Relaxed structures from a DFT study of interstitial H in amorphous InGaZnO4 of low density (5.53 g/cm³)

They can include metastable forms and reference structures, such as a clean host or a free molecule. Learned potentials proposed many of the starting structures, and made any amorphous part.

A periodic cell (24 Ga, 1 H, 24 In, 96 O and 24 Zn atoms, charge +1), relaxed in r2SCAN:
169
Lattice="13.157 0 0 0 13.157 0 0 0 13.157" pbc="T T T"
O 0.288 9.63 0.015
O 7.932 12.292 0.018
O 10.489 9.863 0.118
Zn 3.54 12.966 0.306
O 8.771 4.875 0.408
Zn 0.41 13.124 0.394
In 4.88 8.443 0.453
O 2.603 4.756 0.56
O 3.354 1.685 0.675
O 6.43 1.678 0.692
Zn 4.974 2.889 0.663
Ga 9.456 13.135 0.704
In 2.253 10.205 0.76
In 7.921 3.069 0.903
O 10.832 6.912 0.89
Zn 9.508 8.388 0.918
In 6.192 11.573 0.905
Ga 12.046 10.251 1.089
In 7.014 6.271 1.254
O 4.088 11.543 1.518
O 12.416 11.998 1.525
O 0.774 6.43 1.556
O 3.225 8.54 1.608
O 6.039 4.419 1.726
In 10.503 4.855 1.719
Ga 0.05 2.503 1.801
O 11.502 2.969 2.023
O 0.947 0.941 2.344
Ga 2 5.288 2.276
Zn 12.351 7.207 2.303
O 5.986 7.877 2.266
O 9.711 0.271 2.437
Zn 2.649 1.977 2.485
O 11.861 9.109 2.571
O 1.446 10.689 2.623
O 1.368 3.557 2.727
O 8.603 6.205 2.687
O 8.89 3.503 2.812
O 6.816 11.051 2.788
O 8.98 8.739 2.868
H 8.812 7.129 2.992
Zn 10.209 2.042 3.078
O 3.592 5.755 3.121
O 4.319 2.772 3.184
Ga 4.963 4.515 3.259
O 11.605 5.636 3.337
Zn 3.615 11.837 3.392
In 0.293 12.329 3.372
In 4.004 7.899 3.453
In 7.099 9.157 3.689
Ga 10.496 9.306 3.807
O 1.973 7.92 4.144
O 4.987 13.14 4.084
Ga 1.793 9.765 4.182
Ga 6.574 12.203 4.198
Zn 9.964 12.678 4.212
In 8.175 4.935 4.297
O 3.633 10.072 4.318
O 2.141 12.577 4.458
Ga 4.661 1.708 4.688
O 6.021 4.972 4.7
O 9.975 10.825 4.678
Ga 12.331 4.833 4.818
O 12.056 12.913 4.848
Zn 1.514 3.292 4.892
O 5.569 8.302 4.879
O 7.995 13.064 4.915
O 10.223 1.546 4.951
O 1.053 5.197 5.02
O 12.735 2.977 5.157
O 0.425 10.384 5.205
O 11.017 8.367 5.301
O 2.898 2.019 5.369
O 8.112 6.785 5.402
O 6.563 10.836 5.471
Ga 1.907 6.773 5.599
In 8.303 1.791 5.73
O 6.06 2.184 5.712
Zn 6.062 6.717 5.774
Zn 4.864 9.943 5.797
Ga 11.912 1.43 5.853
Ga 2.208 0.387 5.977
O 8.342 3.825 6.013
Zn 12.705 8.912 6.07
O 3.62 6.572 6.213
O 11.482 5.586 6.252
Zn 12.913 11.83 6.33
In 9.893 6.988 6.454
Zn 10.119 10.391 6.524
O 0.681 7.569 6.711
O 0.541 0.427 6.798
In 6.394 3.923 6.815
Zn 7.296 12.168 6.829
O 11.921 10.558 7.499
O 3.072 0.003 7.582
O 8.239 0.84 7.56
O 11.237 1.437 7.631
O 5.988 5.873 7.595
O 4.457 10.287 7.634
In 12.991 5.929 7.739
O 9.678 8.793 7.695
O 8.767 11.282 7.742
O 6.929 8.528 8.077
O 8.981 6.002 8.213
In 3.681 6.069 8.205
O 5.985 12.796 8.18
Ga 4.335 12.024 8.296
Zn 9.727 13.138 8.337
O 1.666 5.588 8.497
O 6.61 2.964 8.6
Ga 7.34 6.733 8.562
Ga 8.339 9.716 8.614
O 0.704 2.653 8.679
O 11.613 7.135 8.732
Ga 12.011 2.67 8.784
O 11.704 4.48 8.829
Zn 11.287 8.973 8.828
Ga 5.261 9.105 8.786
In 1.496 0.776 8.883
Ga 6.931 1.133 8.932
Zn 12.26 11.54 9.217
O 3.897 4.337 9.316
Ga 10.489 5.775 9.259
O 4.032 7.855 9.379
Zn 1.902 3.982 9.521
O 0.698 12.292 9.766
O 10.623 12.39 9.832
O 3.716 11.787 10.049
O 6.077 9.903 10.191
O 8.226 0.703 10.3
In 5.506 3.518 10.325
O 7.119 6.866 10.372
O 8.866 9.673 10.409
O 5.697 1.397 10.485
O 11.535 2.278 10.548
O 1.487 9.325 10.524
O 11.834 9.882 10.471
O 2.58 1.474 10.621
Zn 4.122 0.401 10.806
Zn 1.914 11.299 10.836
Ga 2.95 8.26 10.856
O 10.049 5.971 11.027
In 10.129 0.962 11.137
O 1.092 4.112 11.347
Zn 4.931 10.836 11.408
In 7.318 8.723 11.451
Ga 13.107 8.974 11.476
In 10.208 10.911 11.459
O 7.095 3.801 11.636
In 8.111 5.543 11.663
O 2.718 6.66 11.746
O 12.76 7.182 11.692
Zn 12.488 3.244 11.865
In 7.033 0.772 12.051
O 4.286 3.726 12.109
O 3.632 9.471 12.135
In 2.301 2.694 12.302
O 5.19 12.575 12.346
Ga 11.257 6.332 12.352
O 10.681 12.644 12.545
Ga 3.922 5.486 12.583
In 0.933 5.814 12.66
O 1.91 12.049 12.762
O 5.379 6.52 12.942
O 6.275 9.807 12.941
O 9.097 1.641 12.954
O 12.045 4.768 12.976
O 8.1 7.487 12.972
O 0.35 1.988 13.141

A periodic cell (24 Ga, 1 H, 24 In, 96 O and 24 Zn atoms, charge +1), relaxed in HSE06:
169
Lattice="13.157 0 0 0 13.157 0 0 0 13.157" pbc="T T T"
O 0.305 9.633 0.011
O 10.513 9.847 0.095
O 7.892 12.317 0.118
Zn 3.56 12.976 0.31
O 8.792 4.859 0.398
In 4.85 8.425 0.446
Zn 0.437 13.134 0.392
Zn 4.993 2.926 0.618
O 2.613 4.777 0.563
O 3.373 1.706 0.651
O 6.446 1.722 0.672
Ga 9.462 13.135 0.698
In 2.249 10.222 0.785
In 7.953 3.061 0.889
O 10.836 6.878 0.879
Zn 9.537 8.368 0.891
In 6.17 11.543 0.947
Ga 12.058 10.247 1.078
In 7.002 6.241 1.217
O 4.084 11.562 1.534
O 12.456 11.985 1.501
O 0.777 6.427 1.554
O 3.244 8.586 1.642
O 6.021 4.429 1.717
In 10.507 4.847 1.724
Ga 0.064 2.516 1.787
O 11.527 2.996 2.032
O 5.955 7.814 2.241
O 0.962 0.956 2.329
Ga 2.008 5.299 2.275
Zn 12.347 7.196 2.298
O 9.925 0.271 2.374
Zn 2.665 2.018 2.45
O 11.841 9.106 2.556
O 1.444 10.699 2.642
O 1.372 3.57 2.717
O 8.563 6.184 2.673
O 8.904 3.497 2.792
O 8.989 8.731 2.835
O 6.715 11.008 2.865
H 8.801 7.09 2.976
Zn 10.236 2.046 3.091
O 3.592 5.782 3.124
O 4.293 2.814 3.226
Ga 4.959 4.539 3.255
O 11.59 5.635 3.345
In 0.297 12.358 3.349
Zn 3.619 11.848 3.419
In 3.998 7.92 3.479
In 7.084 9.081 3.531
Ga 10.485 9.319 3.796
O 4.958 0.028 4.062
O 1.985 7.94 4.168
Ga 1.804 9.787 4.199
Ga 6.555 12.257 4.231
Zn 9.952 12.679 4.156
In 8.169 4.898 4.279
O 3.64 10.075 4.342
O 2.115 12.563 4.477
O 8.017 0.07 4.564
Ga 4.635 1.73 4.707
O 6.035 4.984 4.681
O 9.968 10.83 4.672
Ga 12.333 4.84 4.821
O 12.073 12.921 4.829
Zn 1.505 3.298 4.902
O 5.638 8.353 4.857
O 10.228 1.559 4.97
O 1.053 5.209 5.005
O 12.728 2.991 5.183
O 0.435 10.361 5.23
O 10.999 8.375 5.287
O 2.872 2.011 5.391
O 8.148 6.733 5.383
Ga 1.91 6.772 5.605
O 6.467 11.079 5.631
In 8.272 1.744 5.698
Zn 6.116 6.729 5.745
O 6.018 2.187 5.753
Zn 4.893 9.983 5.803
Ga 11.902 1.428 5.854
Ga 2.182 0.384 5.986
O 8.324 3.772 5.979
Zn 12.708 8.876 6.028
O 3.626 6.601 6.214
O 11.497 5.615 6.25
Zn 12.91 11.821 6.304
In 9.897 6.98 6.433
Zn 10.11 10.383 6.521
O 0.678 7.554 6.714
O 0.521 0.421 6.811
In 6.416 3.914 6.824
Zn 7.186 12.133 7.054
O 8.154 0.758 7.52
O 11.907 10.571 7.503
O 11.213 1.425 7.636
O 6.023 5.869 7.57
O 3.039 13.129 7.591
In 12.992 5.924 7.744
O 9.709 8.765 7.697
O 4.463 10.272 7.666
O 8.763 11.245 7.766
O 6.942 8.526 8.106
O 9.003 6.015 8.209
In 3.68 6.066 8.187
Ga 4.279 11.995 8.33
Zn 9.713 13.142 8.309
O 1.68 5.527 8.414
O 5.911 12.807 8.37
O 6.627 2.971 8.615
Ga 7.354 6.724 8.563
Ga 8.383 9.671 8.632
O 0.682 2.621 8.71
Ga 11.993 2.657 8.787
O 11.693 4.466 8.796
O 11.666 7.121 8.791
Zn 11.36 8.965 8.783
Ga 5.265 9.085 8.807
In 1.487 0.763 8.893
Ga 6.913 1.155 8.98
Zn 12.247 11.553 9.215
O 3.922 4.352 9.297
Ga 10.505 5.773 9.252
O 4.021 7.838 9.373
Zn 1.912 3.966 9.499
O 0.673 12.309 9.792
O 10.599 12.39 9.819
O 3.682 11.783 10.083
O 6.033 9.854 10.245
O 8.214 0.708 10.311
In 5.517 3.55 10.326
O 7.153 6.871 10.369
O 8.839 9.672 10.437
O 5.709 1.45 10.55
O 11.5 2.283 10.55
O 1.486 9.322 10.524
O 11.845 9.87 10.463
O 2.596 1.467 10.606
Zn 4.154 0.405 10.781
Ga 2.945 8.261 10.852
Zn 1.888 11.304 10.854
O 10.075 5.946 11.023
In 10.121 0.944 11.125
O 1.121 4.108 11.34
Zn 4.904 10.834 11.429
In 10.227 10.881 11.434
In 7.3 8.713 11.472
Ga 13.113 8.967 11.479
O 7.079 3.869 11.63
In 8.146 5.555 11.656
O 2.704 6.666 11.741
O 12.775 7.182 11.719
Zn 12.511 3.229 11.845
In 7.032 0.747 12.077
O 4.27 3.749 12.084
O 3.62 9.454 12.149
In 2.317 2.684 12.274
Ga 11.28 6.307 12.346
O 5.203 12.562 12.357
O 10.63 12.612 12.51
Ga 3.909 5.497 12.566
In 0.94 5.801 12.665
O 1.928 12.048 12.778
O 9.094 1.626 12.937
O 5.362 6.529 12.925
O 12.081 4.758 12.958
O 8.098 7.469 12.969
O 6.278 9.777 12.998
O 0.372 1.995 13.133

A periodic cell (24 Ga, 1 H, 24 In, 96 O and 24 Zn atoms, charge -1), relaxed in r2SCAN:
169
Lattice="13.157 0 0 0 13.157 0 0 0 13.157" pbc="T T T"
O 10.478 9.763 0.086
O 7.919 12.273 0.116
Zn 3.538 12.91 0.274
Zn 0.352 13.065 0.276
O 8.789 4.853 0.415
In 4.824 8.448 0.42
O 3.387 1.646 0.606
Zn 4.975 2.904 0.596
O 6.423 1.689 0.74
O 2.571 4.828 0.657
Ga 9.469 13.122 0.726
In 2.195 10.211 0.79
In 7.934 3.052 0.919
O 10.789 6.877 0.896
Zn 9.444 8.329 1.009
In 6.207 11.473 1.028
Ga 12.012 10.199 1.059
In 6.89 6.197 1.173
O 3.138 8.503 1.542
O 4.001 11.479 1.498
O 12.44 11.944 1.45
O 0.669 6.373 1.632
O 5.915 4.372 1.672
In 10.537 4.791 1.67
Ga 0.084 2.412 1.761
O 11.573 2.947 2.057
O 1.04 0.874 2.244
O 5.851 7.808 2.221
Zn 12.262 7.207 2.345
O 9.904 0.292 2.406
Zn 2.724 1.928 2.42
Ga 1.917 5.292 2.432
O 1.405 3.451 2.65
O 11.905 9.111 2.573
O 1.376 10.606 2.68
O 8.945 3.529 2.798
O 8.135 6.33 2.768
O 9.072 8.945 2.829
O 6.641 10.938 2.91
Zn 10.242 2.057 3.124
O 4.287 2.787 3.227
Ga 4.916 4.528 3.245
O 3.567 5.795 3.189
O 11.476 5.63 3.349
In 0.329 12.335 3.272
In 4.023 8.028 3.383
Zn 3.728 11.836 3.404
In 7.434 8.119 3.757
Ga 10.566 9.323 3.846
O 5.023 0.046 3.977
O 2.047 7.991 4.196
Ga 6.623 12.194 4.205
Zn 10.005 12.681 4.168
In 8.181 4.977 4.29
Ga 1.814 9.843 4.3
O 3.676 10.075 4.327
O 2.163 12.505 4.44
O 8.082 0.02 4.645
O 1.106 5.205 4.582
Ga 4.673 1.697 4.695
Zn 1.534 3.214 4.745
Ga 12.336 4.825 4.746
O 5.967 4.936 4.722
O 10.168 10.868 4.722
O 12.124 13.045 4.666
O 5.611 8.204 4.913
O 10.268 1.617 5.003
O 12.797 3.023 5.153
O 11.171 8.315 5.268
O 2.898 1.99 5.374
O 8.263 6.868 5.387
O 0.485 10.362 5.424
Ga 1.905 6.673 5.453
Zn 5.005 9.938 5.742
O 6.345 11.245 5.737
In 8.316 1.735 5.75
O 6.033 2.121 5.799
Zn 5.421 6.532 5.79
Ga 2.187 0.355 5.934
Ga 11.968 1.471 5.853
O 8.309 3.798 5.966
O 11.537 5.495 6.242
Zn 12.781 11.909 6.187
O 3.518 6.321 6.271
Zn 12.778 8.845 6.253
In 10.029 7.026 6.476
O 0.702 7.318 6.628
Zn 9.993 10.54 6.568
O 0.518 0.524 6.722
In 6.403 3.882 6.834
Zn 7.143 12.238 7.109
O 11.338 11.726 7.412
O 8.229 0.77 7.604
O 11.22 1.529 7.608
O 5.904 5.813 7.607
O 4.439 10.238 7.626
O 2.995 13.073 7.557
O 9.775 8.872 7.678
In 12.969 5.83 7.793
H 12.716 9.553 7.813
O 8.585 11.221 7.828
O 6.923 8.487 8.078
Zn 9.924 13.033 8.117
O 8.945 5.985 8.153
In 3.579 6.017 8.321
Ga 4.271 11.967 8.297
O 5.849 12.884 8.426
Ga 7.293 6.69 8.5
O 11.512 7.061 8.629
Ga 8.361 9.63 8.649
O 0.663 2.641 8.72
O 6.657 2.996 8.67
O 1.589 5.59 8.707
Zn 11.492 8.947 8.709
In 1.434 0.74 8.835
Ga 11.969 2.657 8.827
Ga 5.251 9.072 8.776
O 11.655 4.456 8.901
Ga 6.94 1.17 9.035
Ga 10.408 5.741 9.25
Zn 12.134 11.603 9.2
O 3.851 4.233 9.302
O 3.997 7.825 9.373
Zn 1.872 3.908 9.597
O 0.624 12.269 9.744
O 10.471 12.376 9.911
O 3.66 11.755 10.061
O 6.027 9.848 10.206
O 7.101 6.811 10.325
O 8.137 0.742 10.411
In 5.481 3.545 10.369
O 8.834 9.584 10.447
O 11.795 9.864 10.444
O 1.443 9.293 10.488
O 2.54 1.432 10.575
O 5.643 1.463 10.602
O 11.487 2.237 10.577
Zn 4.119 0.377 10.742
Zn 1.858 11.268 10.802
Ga 2.904 8.244 10.855
O 10.021 5.971 11.02
In 10.071 0.907 11.147
O 1.059 4.085 11.419
In 7.266 8.665 11.45
Zn 4.918 10.821 11.423
Ga 13.065 8.959 11.451
In 10.171 10.862 11.465
O 7.011 3.86 11.732
In 8.099 5.551 11.678
O 2.646 6.645 11.738
O 12.736 7.158 11.697
Zn 12.443 3.221 11.872
In 6.968 0.707 12.139
O 4.188 3.75 12.104
O 3.596 9.459 12.101
In 2.273 2.623 12.275
Ga 11.222 6.339 12.353
O 5.2 12.521 12.378
Ga 3.839 5.497 12.629
O 10.671 12.598 12.571
In 0.896 5.8 12.74
O 1.885 12.02 12.717
O 5.318 6.534 12.855
O 6.249 9.787 12.934
O 9.106 1.628 12.989
O 11.986 4.749 12.972
O 8.057 7.441 12.96
O 0.313 1.919 13.088
O 0.271 9.601 13.145

A periodic cell (24 Ga, 1 H, 24 In, 96 O and 24 Zn atoms, charge -1), relaxed in HSE06:
169
Lattice="13.157 0 0 0 13.157 0 0 0 13.157" pbc="T T T"
O 10.48 9.769 0.089
O 7.883 12.292 0.144
Zn 3.549 12.915 0.275
Zn 0.377 13.073 0.29
O 8.813 4.84 0.403
In 4.809 8.453 0.42
O 3.39 1.659 0.595
Zn 4.981 2.928 0.572
O 6.436 1.727 0.709
O 2.577 4.845 0.652
Ga 9.447 13.119 0.725
In 2.187 10.23 0.813
In 7.957 3.054 0.893
O 10.782 6.854 0.887
Zn 9.454 8.324 1.007
In 6.194 11.457 1.032
Ga 12.012 10.21 1.063
In 6.86 6.201 1.155
O 3.995 11.487 1.5
O 12.454 11.95 1.453
O 0.676 6.376 1.621
O 3.145 8.54 1.554
O 5.886 4.397 1.662
In 10.543 4.781 1.672
Ga 0.087 2.428 1.756
O 11.573 2.947 2.049
O 1.038 0.893 2.246
O 5.834 7.805 2.218
Zn 12.258 7.2 2.326
O 9.909 0.283 2.395
Zn 2.726 1.964 2.4
Ga 1.926 5.302 2.413
O 11.875 9.108 2.562
O 1.395 3.474 2.653
O 1.362 10.615 2.696
O 8.94 3.524 2.781
O 8.094 6.296 2.75
O 9.05 8.918 2.837
O 6.616 10.993 2.92
Zn 10.236 2.048 3.112
O 4.262 2.825 3.249
Ga 4.903 4.552 3.237
O 3.553 5.815 3.193
O 11.481 5.62 3.343
In 0.337 12.358 3.272
In 4.021 8.048 3.386
Zn 3.738 11.848 3.413
In 7.424 8.069 3.741
Ga 10.544 9.334 3.836
O 5.001 0.105 3.945
O 2.068 8.007 4.223
Ga 6.588 12.253 4.203
Zn 9.975 12.681 4.161
In 8.148 4.946 4.265
Ga 1.823 9.861 4.312
O 3.681 10.083 4.325
O 2.16 12.509 4.443
O 8.06 0.055 4.629
O 1.097 5.215 4.621
Ga 4.657 1.733 4.706
O 5.963 4.941 4.706
O 10.149 10.871 4.716
O 12.145 13.053 4.669
Zn 1.52 3.234 4.764
Ga 12.334 4.845 4.76
O 5.621 8.201 4.905
O 10.26 1.602 4.996
O 12.778 3.04 5.169
O 11.141 8.349 5.279
O 2.884 1.997 5.384
O 8.262 6.836 5.351
Ga 1.913 6.682 5.468
O 0.508 10.363 5.45
Zn 5.023 9.939 5.735
O 6.247 11.353 5.747
Ga 11.961 1.473 5.843
In 8.322 1.727 5.766
O 6.016 2.139 5.814
Zn 5.424 6.524 5.791
Ga 2.194 0.356 5.937
O 8.296 3.782 5.942
O 11.536 5.554 6.24
Zn 12.784 8.842 6.242
Zn 12.794 11.918 6.192
O 3.526 6.335 6.288
In 10.001 7.027 6.437
O 0.707 7.324 6.638
Zn 10.029 10.506 6.569
O 0.535 0.52 6.731
In 6.42 3.873 6.849
Zn 7.144 12.226 7.135
O 11.348 11.708 7.415
O 8.236 0.757 7.609
O 11.225 1.516 7.598
O 5.941 5.798 7.6
O 4.46 10.22 7.632
O 3.009 13.063 7.554
O 9.79 8.83 7.694
In 12.963 5.848 7.796
H 12.695 9.563 7.815
O 8.585 11.177 7.796
O 8.978 6.009 8.145
O 6.931 8.476 8.091
Zn 9.943 13.018 8.11
In 3.571 6.008 8.321
Ga 4.282 11.951 8.286
Ga 7.314 6.681 8.504
O 5.854 12.875 8.461
O 1.596 5.523 8.629
Ga 8.379 9.607 8.648
O 6.668 2.986 8.677
Zn 11.503 8.914 8.734
In 1.448 0.717 8.83
O 0.651 2.594 8.759
Ga 11.962 2.639 8.826
O 11.641 4.432 8.838
O 11.592 7.042 8.768
Ga 5.253 9.05 8.784
Ga 6.95 1.165 9.046
Ga 10.429 5.728 9.247
Zn 12.139 11.592 9.208
O 3.873 4.244 9.302
O 3.985 7.811 9.366
Zn 1.878 3.883 9.579
O 0.631 12.266 9.743
O 10.474 12.372 9.915
O 3.667 11.744 10.049
O 6.01 9.809 10.226
O 7.142 6.817 10.324
O 8.135 0.739 10.429
In 5.492 3.545 10.366
O 1.441 9.285 10.501
O 8.818 9.6 10.453
O 11.801 9.861 10.463
O 2.558 1.417 10.565
O 5.656 1.474 10.613
O 11.453 2.248 10.577
Zn 4.144 0.368 10.709
Zn 1.865 11.265 10.8
Ga 2.903 8.239 10.855
O 10.04 5.918 11.022
In 10.066 0.895 11.149
O 1.079 4.073 11.417
Zn 4.909 10.812 11.424
In 7.267 8.662 11.456
Ga 13.07 8.957 11.471
In 10.179 10.85 11.461
O 6.993 3.909 11.728
In 8.12 5.558 11.681
O 2.634 6.638 11.723
O 12.744 7.163 11.741
Zn 12.459 3.205 11.863
In 6.958 0.694 12.143
O 4.178 3.759 12.086
O 3.595 9.445 12.1
In 2.286 2.606 12.25
Ga 11.233 6.314 12.351
O 5.198 12.516 12.372
Ga 3.832 5.5 12.608
O 10.626 12.579 12.563
In 0.9 5.786 12.737
O 1.896 12.016 12.725
O 5.293 6.552 12.852
O 6.246 9.774 12.948
O 9.112 1.622 12.987
O 12.014 4.74 12.969
O 8.045 7.43 12.959
O 0.333 1.926 13.09
O 0.274 9.62 13.153

A periodic cell (24 Ga, 24 In, 96 O and 24 Zn atoms), relaxed in r2SCAN:
168
Lattice="13.157 0 0 0 13.157 0 0 0 13.157" pbc="T T T"
O 0.271 9.61 0.013
O 8.02 12.252 0.005
O 10.466 9.81 0.106
Zn 0.304 13.073 0.23
Zn 3.555 12.918 0.257
O 8.792 4.864 0.402
In 4.842 8.483 0.382
O 3.39 1.652 0.61
Zn 4.982 2.899 0.595
O 2.575 4.847 0.641
Ga 9.509 0.007 0.712
O 6.439 1.683 0.731
In 2.188 10.251 0.828
In 7.932 3.07 0.927
O 10.787 6.896 0.891
In 6.26 11.507 0.947
Zn 9.435 8.34 0.997
Ga 12.017 10.216 1.082
In 6.884 6.214 1.15
O 3.14 8.521 1.494
O 4 11.482 1.476
O 12.445 11.964 1.46
O 0.672 6.406 1.623
O 5.917 4.386 1.66
In 10.537 4.805 1.676
Ga 0.09 2.435 1.775
O 11.569 2.957 2.044
O 5.84 7.835 2.185
O 1.047 0.92 2.309
Zn 12.252 7.221 2.334
O 9.872 0.307 2.414
Zn 2.724 1.97 2.425
Ga 1.927 5.319 2.398
O 11.857 9.128 2.592
O 1.397 3.503 2.667
O 8.131 6.346 2.748
O 1.334 10.599 2.713
O 8.947 3.544 2.797
O 8.995 8.992 2.785
O 6.669 11.021 2.833
Zn 10.249 2.073 3.123
O 4.295 2.811 3.217
Ga 4.91 4.554 3.23
O 3.556 5.823 3.186
In 0.326 12.365 3.275
O 11.485 5.642 3.356
In 3.994 8.053 3.353
Zn 3.755 11.864 3.375
In 7.4 8.114 3.742
Ga 10.464 9.389 3.8
O 5.018 0.063 3.989
O 2.034 8.056 4.238
Ga 6.628 12.221 4.17
Zn 9.986 12.708 4.188
In 8.156 4.988 4.269
O 3.72 10.101 4.291
Ga 1.863 9.944 4.358
O 2.157 12.406 4.488
O 8.068 0.044 4.682
Ga 4.671 1.721 4.688
O 5.955 4.953 4.711
O 1.089 5.241 4.671
O 12.123 13.019 4.7
Zn 1.518 3.249 4.763
Ga 12.329 4.856 4.78
O 10.126 10.896 4.753
O 5.585 8.202 4.882
O 10.281 1.62 4.999
O 12.778 3.047 5.181
O 11.022 8.349 5.235
O 2.872 1.969 5.32
O 8.211 6.87 5.38
Ga 1.908 6.722 5.487
O 0.503 10.327 5.524
Zn 5.032 9.943 5.723
O 6.406 11.212 5.681
In 8.335 1.775 5.751
O 6.034 2.138 5.79
Zn 5.413 6.546 5.788
Zn 12.763 8.696 5.815
Ga 2.192 0.342 5.931
Ga 11.979 1.467 5.855
O 8.312 3.831 5.959
Zn 12.786 11.902 6.23
O 11.548 5.61 6.252
O 3.513 6.366 6.296
In 9.954 7.035 6.491
Zn 10 10.474 6.597
O 0.526 0.517 6.728
O 0.696 7.436 6.66
In 6.398 3.893 6.822
Zn 7.176 12.298 7.008
O 11.412 11.521 7.492
O 8.274 0.793 7.591
O 11.244 1.476 7.623
O 5.882 5.806 7.607
O 4.442 10.27 7.597
O 3.01 13.101 7.559
O 9.616 8.85 7.699
In 12.954 5.954 7.827
O 8.581 11.266 7.827
O 6.847 8.461 7.988
O 8.919 5.953 8.149
Zn 9.933 12.976 8.137
In 3.59 6.034 8.335
Ga 4.303 12.001 8.269
O 5.886 12.906 8.358
Ga 7.273 6.692 8.477
Ga 8.157 9.708 8.622
O 0.676 2.644 8.72
O 6.656 3.007 8.656
O 1.581 5.648 8.705
O 11.437 7.133 8.669
Ga 5.231 9.094 8.749
In 1.444 0.743 8.839
Ga 11.986 2.664 8.803
O 11.676 4.476 8.846
Ga 6.964 1.182 9.002
Ga 10.394 5.701 9.226
O 3.828 4.247 9.312
Zn 10.778 8.796 9.277
Zn 12.161 11.574 9.278
O 4.016 7.854 9.383
Zn 1.845 3.951 9.584
O 0.658 12.262 9.761
O 10.479 12.382 9.94
O 3.727 11.745 10.046
O 6.226 9.924 10.057
O 7.124 6.84 10.303
O 8.167 0.772 10.383
In 5.472 3.537 10.352
O 8.983 9.509 10.357
O 1.449 9.312 10.503
O 11.788 9.889 10.492
O 2.548 1.405 10.591
O 5.661 1.457 10.578
O 11.489 2.294 10.559
Zn 4.139 0.376 10.738
Zn 1.917 11.28 10.815
Ga 2.911 8.258 10.855
O 10.022 5.989 10.998
In 10.088 0.96 11.134
Zn 5.029 10.821 11.347
O 1.064 4.093 11.418
In 7.342 8.668 11.412
Ga 13.085 8.973 11.474
In 10.15 10.955 11.537
O 7.011 3.859 11.708
In 8.099 5.544 11.659
O 2.647 6.656 11.725
O 12.724 7.175 11.689
Zn 12.458 3.228 11.883
O 3.678 9.483 12.027
In 7.006 0.744 12.112
O 4.197 3.753 12.101
In 2.284 2.627 12.266
Ga 11.217 6.338 12.35
O 5.249 12.521 12.37
Ga 3.849 5.507 12.611
O 10.772 12.694 12.582
In 0.899 5.817 12.729
O 1.881 12.032 12.724
O 5.324 6.552 12.83
O 6.288 9.805 12.844
O 8.078 7.446 12.935
O 9.107 1.658 12.976
O 11.992 4.763 12.973
O 0.323 1.926 13.102
